Relaxed surfaces of BaMgGeO4 (P63)

Miller indices refer to the conventional cell with roughly a = 9.3 Å, c = 8.8 Å. A slab's termination, or an adsorbate's site, needn't be the most stable one. Unless it was free, the lattice is the bulk crystal's, which may come from another functional.

A (0001) slab (12 Ba, 12 Ge, 12 Mg and 48 O atoms), relaxed in r2SCAN with the first 42 atoms held:
84
Lattice="9.3536 0 0 -4.6768 8.1005 0 0 0 31.8239" pbc="T T F"
Ba 0 5.4 12.315
Ba 4.677 2.7 12.378
O 2.931 0.688 12.527
O 7.293 2.194 12.527
O 3.807 5.218 12.527
Ba 0 0 12.565
Ge 3.124 0.124 14.18
Ge 7.684 2.643 14.18
O -0.139 3.499 14.226
Ge 3.223 5.333 14.18
O 1.716 6.231 14.226
O -1.577 6.471 14.226
O 4.648 0.787 14.748
O 6.349 3.632 14.748
O 3.034 3.682 14.748
O 1.716 0.762 15.009
O 7.836 1.105 15.009
O 4.479 6.233 15.009
Mg 1.399 2.681 15.094
Mg -3.054 5.548 15.094
Mg 1.655 7.971 15.094
Ba 4.677 2.7 16.73
Ba 0 5.4 16.793
O 0.87 2.882 16.942
O -2.616 5.906 16.942
O 1.746 7.413 16.942
Ba 0 0 16.98
O 6.254 1.629 18.641
O 2.961 1.87 18.641
Ge 1.454 2.767 18.595
O 4.816 4.601 18.641
Ge -3.007 5.457 18.595
Ge 1.553 7.976 18.595
O 1.643 4.418 19.162
O -1.672 4.469 19.162
O 0.029 7.314 19.162
O 0.198 1.867 19.424
O -3.159 6.995 19.424
O 2.961 7.339 19.424
Mg 3.021 0.129 19.509
Mg 7.731 2.552 19.509
Mg 3.278 5.419 19.509
O 0.949 2.827 7.937
O -2.703 5.865 7.937
O 1.754 7.509 7.937
Ba 4.677 2.7 8.117
Ba 0 5.4 8.112
Ba 0 0 8.384
Ge 1.439 2.76 9.611
Ge -3.006 5.474 9.611
Ge 1.567 7.967 9.611
O 6.273 1.64 9.745
O 2.961 1.848 9.745
O 4.796 4.612 9.745
O 1.638 4.405 10.221
O -1.681 4.479 10.221
O 0.043 7.316 10.221
O 0.172 1.83 10.424
O -3.178 7.037 10.424
O 3.006 7.334 10.424
Mg 3.038 0.126 10.696
Mg 7.726 2.568 10.696
Mg 3.267 5.406 10.696
O 2.864 0.7 21.336
O 7.315 2.13 21.336
O 3.851 5.27 21.336
Ba 0 5.4 21.297
Ba 4.677 2.7 21.456
Ba 0 0 21.556
Ge 3.093 0.138 23.001
Ge 7.687 2.61 23.001
O -0.1 3.395 23.006
Ge 3.25 5.352 23.001
O 1.786 6.316 23.006
O -1.686 6.489 23.006
O 4.665 0.736 23.428
O 2.982 3.693 23.428
O 6.384 3.672 23.428
O 1.715 0.792 23.827
O 7.81 1.089 23.827
Mg 1.46 2.657 23.786
Mg -3.106 5.507 23.786
O 4.505 6.219 23.827
Mg 1.646 8.036 23.786

A (10-10) slab (12 Ba, 12 Ge, 12 Mg and 48 O atoms), relaxed in r2SCAN with the first 48 atoms held:
84
Lattice="8.8298 0 0 0 9.3536 0 0 0 32.737" pbc="T T F"
Ge 8.31 1.553 12.194
Mg 4.809 1.655 12.189
Ba 2.28 4.677 12.318
Ba 6.695 4.677 12.318
Mg 0.395 7.698 12.448
Ge 3.895 7.801 12.443
O 2.243 7.608 13.006
O 4.724 6.393 13.08
O 4.463 9.324 13.105
O 4.724 3.159 13.423
O 8.356 1.577 13.947
O 0.309 4.875 14.185
O 8.356 7.638 14.188
O 2.243 2.616 14.513
Mg 0.395 3.054 14.87
Ba 2.094 0 15.018
Ba 6.445 0 15.018
Ge 3.895 3.007 14.961
Mg 4.809 6.075 15
Ge 8.31 6.131 15.086
O 6.657 5.547 15.2
O 3.941 4.538 15.817
O 4.463 1.672 15.95
O 4.463 7.711 16
O 0.048 6.319 16.737
O 0.048 3.005 16.787
O 8.356 0.139 16.92
O 2.243 8.484 17.537
Ba 2.03 4.677 17.719
Ba 6.508 4.677 17.719
Ge 3.895 7.899 17.651
Mg 0.395 7.955 17.737
Ge 8.31 1.67 17.776
Mg 4.809 1.623 17.867
O 6.657 2.061 18.224
O 3.941 6.393 18.549
O 4.724 9.155 18.552
O 3.941 3.1 18.79
O 0.309 1.518 19.314
O 0.048 4.706 19.632
O 6.657 6.423 19.731
O 0.309 7.638 19.657
Ge 8.31 6.23 20.294
Mg 4.809 6.332 20.289
Ba 2.28 0 20.419
Ba 6.695 0 20.419
Mg 0.395 3.021 20.548
Ge 3.895 3.124 20.543
O 1.963 2.48 8.82
O 8.51 4.932 8.791
O 4.755 1.668 8.862
O 8.63 7.935 8.96
Ge 3.561 2.696 9.573
Mg 0.527 3.471 9.561
Ba 1.924 9.305 9.644
Ba 6.427 9.274 9.634
Ge 8.23 6.389 9.656
Mg 4.676 6.092 9.905
O 3.84 4.422 9.97
O 6.489 6.496 10.101
O 3.919 7.724 10.656
O 3.232 1.983 11.158
O 0.163 6.186 11.266
O 0.154 3.009 11.442
O 0.105 0.057 11.55
O 6.637 1.632 11.633
O 2.222 3.044 21.104
O 4.52 4.62 21.187
O 4.569 1.668 21.295
O 4.578 7.845 21.471
O 7.647 2.694 21.579
O 8.334 6.307 22.081
O 2.074 7.534 22.636
O 8.255 0.255 22.767
Mg 0.261 7.938 22.832
Ba 6.339 4.726 23.093
Ba 2.012 4.757 23.103
Ge 3.815 7.642 23.081
Mg 4.942 1.206 23.176
Ge 7.976 1.981 23.164
O 4.215 6.096 23.777
O 6.378 2.196 23.917
O 0.34 3.009 23.875
O 4.095 9.098 23.946

A (11-20) slab (18 Ba, 18 Ge, 18 Mg and 72 O atoms), relaxed in r2SCAN with the first 54 atoms held:
126
Lattice="8.8298 0 0 0 16.2009 0 0 0 29.8304" pbc="T T F"
O 8.356 4.601 12.438
O 0.309 9.967 12.379
O 0.048 15.414 12.548
O 4.463 0.787 12.606
Ba 2.094 2.7 12.577
Ba 6.445 2.7 12.577
Ba 2.28 8.1 12.577
Ba 6.695 8.1 12.577
Ba 2.03 13.501 12.577
Ba 6.508 13.501 12.577
O 3.941 11.6 12.716
O 4.724 6.233 12.775
O 2.243 5.218 13.447
Ge 3.895 5.333 14.031
Mg 0.395 5.419 13.975
Ge 3.895 0.124 14.13
O 4.724 9.206 14.095
Mg 0.395 0.129 14.232
O 4.463 3.682 14.219
Mg 0.395 10.652 14.2
Ge 3.895 10.743 14.246
O 0.048 12.569 14.249
O 3.941 14.572 14.154
O 2.243 0.688 14.323
O 8.356 1.87 14.293
O 0.309 7.339 14.293
O 2.243 10.295 14.638
O 6.657 14.007 15.193
O 4.724 0.762 15.538
O 3.941 6.231 15.538
O 6.657 7.413 15.508
O 0.048 4.418 15.611
Mg 4.809 7.971 15.598
O 4.463 11.732 15.582
Mg 4.809 13.649 15.631
Ge 8.31 13.558 15.584
Ge 8.31 7.976 15.701
O 8.356 9.73 15.677
O 0.309 15.096 15.736
Ge 8.31 2.767 15.799
Mg 4.809 2.681 15.855
O 6.657 2.882 16.384
O 0.309 1.867 17.055
O 8.356 12.702 17.115
O 0.048 7.314 17.224
Ba 2.28 0 17.254
Ba 6.695 0 17.254
Ba 2.03 5.4 17.254
Ba 6.508 5.4 17.254
O 4.463 8.887 17.283
Ba 2.094 10.801 17.254
Ba 6.445 10.801 17.254
O 3.941 3.499 17.393
O 4.724 14.334 17.452
O 3.635 3.621 8.007
O 2.102 8.026 8.138
O 2.301 13.63 8.143
Ba 2.009 5.472 8.155
O 5.007 8.756 8.228
Ba 6.457 10.583 8.33
Ba 2.437 16.187 8.428
Ge 3.63 8.169 9.038
O 4.545 1.203 9.388
O 4.808 12.136 9.378
Ge 3.452 13.218 9.407
Ge 3.793 2.778 9.489
O 8.694 10.122 9.512
O 0.011 4.566 9.592
Mg 0.783 13.218 9.566
Mg 1.05 8.645 9.651
O 0.432 15.178 9.74
O 3.714 6.574 9.765
O 2.083 2.259 9.904
Mg 0.266 2.739 9.855
O 3.7 14.713 10.307
O 3.041 9.254 10.366
O 2.35 12.251 10.412
O 6.691 6.146 10.757
O 0.498 7.08 10.845
Mg 4.872 16.171 10.83
O 8.231 1.491 10.925
O 4.367 3.66 10.906
Mg 4.862 5.568 10.907
Ge 8.321 5.613 10.916
Mg 3.949 10.957 10.856
O 6.613 15.404 10.936
O 8.405 12.519 10.95
Ge 8.269 15.927 10.984
Ge 8.213 10.773 11.086
O 6.486 10.413 11.213
O 2.18 13.448 17.926
Mg 0.401 13.54 18.662
Ge 3.767 13.46 18.662
O 4.634 1.065 18.846
Mg 0.239 2.652 18.784
O 8.624 4.544 18.785
Ge 3.941 8.232 18.837
O 4.224 11.76 18.776
Ge 3.753 2.595 18.933
O 4.143 6.473 18.88
O 2.276 8.725 18.887
O 8.796 15.421 18.907
Mg 0.441 8.198 18.951
O 2.08 2.104 19.187
O 8.135 9.813 19.172
Mg 4.924 15.827 20.085
O 8.189 1.718 20.19
Mg 4.806 5.251 20.204
O 4.881 8.962 20.153
O 0.195 12.431 20.246
O 3.819 14.315 20.167
O 0.069 6.947 20.346
Mg 4.895 10.876 20.295
Ge 8.263 0.001 20.399
O 4.056 3.545 20.363
Ge 8.356 5.274 20.388
O 6.605 5.601 20.565
Ge 8.195 10.913 20.561
O 6.665 15.47 20.704
O 6.536 11.529 20.928
O 0.289 4.35 21.621
Ba 7.035 8.133 21.558
Ba 1.441 2.26 21.746
O 0.358 15.83 21.834
O 8.616 10.051 21.99
Ba 7.805 13.63 22.128

A (10-11) slab (12 Ba, 12 Ge, 12 Mg and 48 O atoms), relaxed in r2SCAN with the first 31 atoms held:
84
Lattice="9.3536 0 0 4.6768 11.9826 0 0 0 27.5333" pbc="T T F"
O 3.005 0.833 11.57
O 6.319 0.799 11.608
Ba 4.677 2.924 12.224
Mg 6.332 6.71 12.208
Ge 10.808 11.248 12.44
O 8.484 2.957 12.502
O 3.1 5.056 12.726
O 6.393 4.893 12.904
O 12.314 10.675 13.133
Mg 7.731 11.776 13.217
O 6.254 10.512 13.31
O 9.155 5.472 13.431
Ba 9.354 8.187 13.388
Ge 7.899 4.253 13.534
O 9.552 11.25 13.664
O 6.423 7.694 13.869
Mg 10.976 5.072 13.994
Ba 9.354 1.145 14.256
Ge 6.23 9.293 14.571
O 2.616 0.913 14.73
O 4.538 3.047 14.917
O 11.415 6.676 14.979
Mg 12.375 10.138 15.002
O 7.711 3.555 15.135
O 1.672 3.521 15.172
Ba 4.677 6.224 15.251
O 4.706 9.263 15.443
Ge 3.007 2.434 15.516
O 7.638 9.473 15.601
O 12.284 11.877 15.84
O 10.871 9.241 15.854
O 5.61 0.908 8.08
Ba 4.961 6.751 8.63
O 7.523 6.19 8.778
Mg 5.275 10.186 8.791
O 6.65 8.859 8.933
Ge 6.021 2.264 8.956
O 9.492 8.471 9.002
O 3.682 9.169 9.205
O 6.346 11.741 9.197
O 4.771 3.409 9.286
Ba 8.871 11.063 9.286
Mg 2.89 3.619 9.386
Ge 7.956 7.754 9.439
O 7.516 2.707 9.62
O 2.646 5.433 9.836
O 1.452 2.573 9.938
Mg 11.184 8.746 9.993
Ge 1.553 0.913 10.539
Ba 9.083 4.834 10.483
O 4.733 6.807 11.147
Mg 7.999 1.617 11.205
O 7.855 7.44 11.183
O 10.354 10.125 11.159
O 9.465 0.404 11.364
Ge 3.092 6.188 11.402
O 11.396 7.551 11.554
Ba 4.555 9.536 11.723
Mg 6.042 3.173 16.205
Ba 9.56 11.564 16.349
Ge 10.907 7.577 16.419
O 9.303 7.178 16.96
O 3.3 1.826 17.146
O 9.373 1.699 17.208
Mg 7.733 8.316 17.217
O 4.964 4.572 17.268
Ge 7.963 0.658 17.416
O 6.501 1.725 17.45
Ba 9.195 4.488 17.383
O 6.244 7.075 17.394
O 2.808 7.114 17.546
Mg 1.648 1.994 18.278
Mg 3.154 5.367 18.441
Ge 5.908 5.659 18.423
Ba 4.413 9.059 18.462
O 12.765 11.354 18.538
O 1.984 3.883 18.638
O 7.121 9.724 18.59
O 7.174 4.616 18.912
O 9.27 11.667 19.005
Ge 7.633 11.267 19.133
Ba 4.871 2.428 19.238
O 4.625 6.048 19.534
O 1.944 0.552 19.598

A (0001) slab (24 Ba, 24 Ge, 24 Mg and 96 O atoms), relaxed in r2SCAN with the first 96 atoms held:
168
Lattice="9.3536 0 0 0 16.2009 0 0 0 33.4596" pbc="T T F"
Ba 0 5.4 12.315
Ba 4.677 13.501 12.315
Ba 4.677 2.7 12.378
Ba 0 10.801 12.378
O 2.931 0.688 12.527
O 7.293 2.194 12.527
O 3.807 5.218 12.527
O 7.608 8.788 12.527
O 2.616 10.295 12.527
O 8.484 13.319 12.527
Ba 0 0 12.565
Ba 4.677 8.1 12.565
Ge 3.124 0.124 14.18
Ge 7.684 2.643 14.18
O 9.215 3.499 14.226
Ge 3.223 5.333 14.18
O 1.716 6.231 14.226
O 7.777 6.471 14.226
Ge 7.801 8.225 14.18
Ge 3.007 10.743 14.18
O 4.538 11.6 14.226
Ge 7.899 13.433 14.18
O 6.393 14.331 14.226
O 3.1 14.572 14.226
O 4.648 0.787 14.748
O 6.349 3.632 14.748
O 3.034 3.682 14.748
O 9.324 8.887 14.748
O 1.672 11.732 14.748
O 7.711 11.783 14.748
O 1.716 0.762 15.009
O 7.836 1.105 15.009
O 4.479 6.233 15.009
O 6.393 8.862 15.009
O 3.159 9.206 15.009
O 9.155 14.334 15.009
Mg 1.399 2.681 15.094
Mg 6.3 5.548 15.094
Mg 1.655 7.971 15.094
Mg 6.075 10.782 15.094
Mg 1.623 13.649 15.094
Mg 6.332 16.072 15.094
Ba 4.677 2.7 16.73
Ba 0 10.801 16.73
Ba 0 5.4 16.793
Ba 4.677 13.501 16.793
O 0.87 2.882 16.942
O 6.738 5.906 16.942
O 1.746 7.413 16.942
O 5.547 10.982 16.942
O 2.061 14.007 16.942
O 6.423 15.513 16.942
Ba 0 0 16.98
Ba 4.677 8.1 16.98
O 6.254 1.629 18.641
O 2.961 1.87 18.641
Ge 1.454 2.767 18.595
O 4.816 4.601 18.641
Ge 6.346 5.457 18.595
Ge 1.553 7.976 18.595
O 1.577 9.73 18.641
O 7.638 9.97 18.641
Ge 6.131 10.868 18.595
O 0.139 12.702 18.641
Ge 1.67 13.558 18.595
Ge 6.23 16.077 18.595
O 1.643 4.418 19.162
O 7.682 4.469 19.162
O 0.029 7.314 19.162
O 6.319 12.519 19.162
O 3.005 12.569 19.162
O 4.706 15.414 19.162
O 0.198 1.867 19.424
O 6.195 6.995 19.424
O 2.961 7.339 19.424
O 4.875 9.967 19.424
O 1.518 15.096 19.424
O 7.638 15.439 19.424
Mg 3.021 0.129 19.509
Mg 7.731 2.552 19.509
Mg 3.278 5.419 19.509
Mg 7.698 8.23 19.509
Mg 3.054 10.652 19.509
Mg 7.955 13.52 19.509
Ba 0 5.4 21.145
Ba 4.677 13.501 21.145
Ba 4.677 2.7 21.208
Ba 0 10.801 21.208
Ba 0 0 21.394
O 2.931 0.688 21.357
O 7.293 2.194 21.357
O 3.807 5.218 21.357
Ba 4.677 8.1 21.394
O 7.608 8.788 21.357
O 2.616 10.295 21.357
O 8.484 13.319 21.357
O 6.214 11.244 7.921
O 1.967 13.241 7.911
O 1.866 7.466 8.089
Ba 9.302 11.041 8.095
O 0.756 2.797 8.215
Ba 0.054 5.408 8.202
O 6.95 6.283 8.185
Ba 4.766 13.455 8.19
O 6.659 15.206 8.186
Ba 4.613 7.774 8.447
Ba 9.122 0.338 8.478
O 4.723 5.096 9.521
O 6.666 1.523 9.558
Ge 6.237 10.888 9.627
Ge 1.667 13.503 9.605
Ge 6.378 5.592 9.696
Ge 1.568 8.035 9.715
Ge 6.307 16.032 9.698
Ge 1.505 2.823 9.804
O 1.538 9.804 9.781
O 7.741 10.019 9.932
O 0.108 12.717 9.934
O 3.035 2.06 10.072
O 1.57 15.204 10.105
O 4.822 9.961 10.167
O 1.572 4.523 10.327
O 0.079 7.338 10.343
O 4.74 15.477 10.288
O 7.599 4.518 10.371
O 6.262 12.463 10.444
O 2.966 12.647 10.462
Mg 3.056 0.213 10.612
O 2.962 7.435 10.636
O 0.257 1.925 10.733
Mg 7.766 2.603 10.681
Mg 3.245 5.463 10.669
O 6.204 7.064 10.7
Mg 7.74 8.23 10.681
Mg 3.053 10.692 10.652
Mg 7.887 13.529 10.711
O 7.629 15.438 10.743
O 6.466 14.491 22.916
Ge 3.03 0.125 23.026
Ge 7.578 2.733 23.002
Ge 3.233 5.282 23.03
O 7.811 6.488 22.967
Ge 7.861 8.251 23.001
Ge 3.032 10.707 23.015
O 4.608 11.475 22.978
Ge 7.895 13.446 23.006
O 9.155 3.436 23.055
O 1.798 6.242 23.087
O 2.986 14.6 23.059
O 6.292 3.893 23.341
O 2.989 3.568 23.471
O 0.04 8.874 23.474
O 1.741 11.741 23.531
O 7.606 11.823 23.52
Mg 1.364 2.633 23.636
O 4.548 0.801 23.674
Mg 6.241 5.793 23.657
Mg 1.688 8.048 23.726
Mg 6.145 10.659 23.721
Mg 1.512 13.576 23.729
Mg 6.27 16.143 23.721
O 6.409 8.752 23.832
O 3.217 9.133 23.765
O 9.144 14.379 23.798
O 1.671 0.818 23.865
O 7.261 1.497 24.199
O 4.437 5.778 24.192
Ba 4.84 2.889 25.088
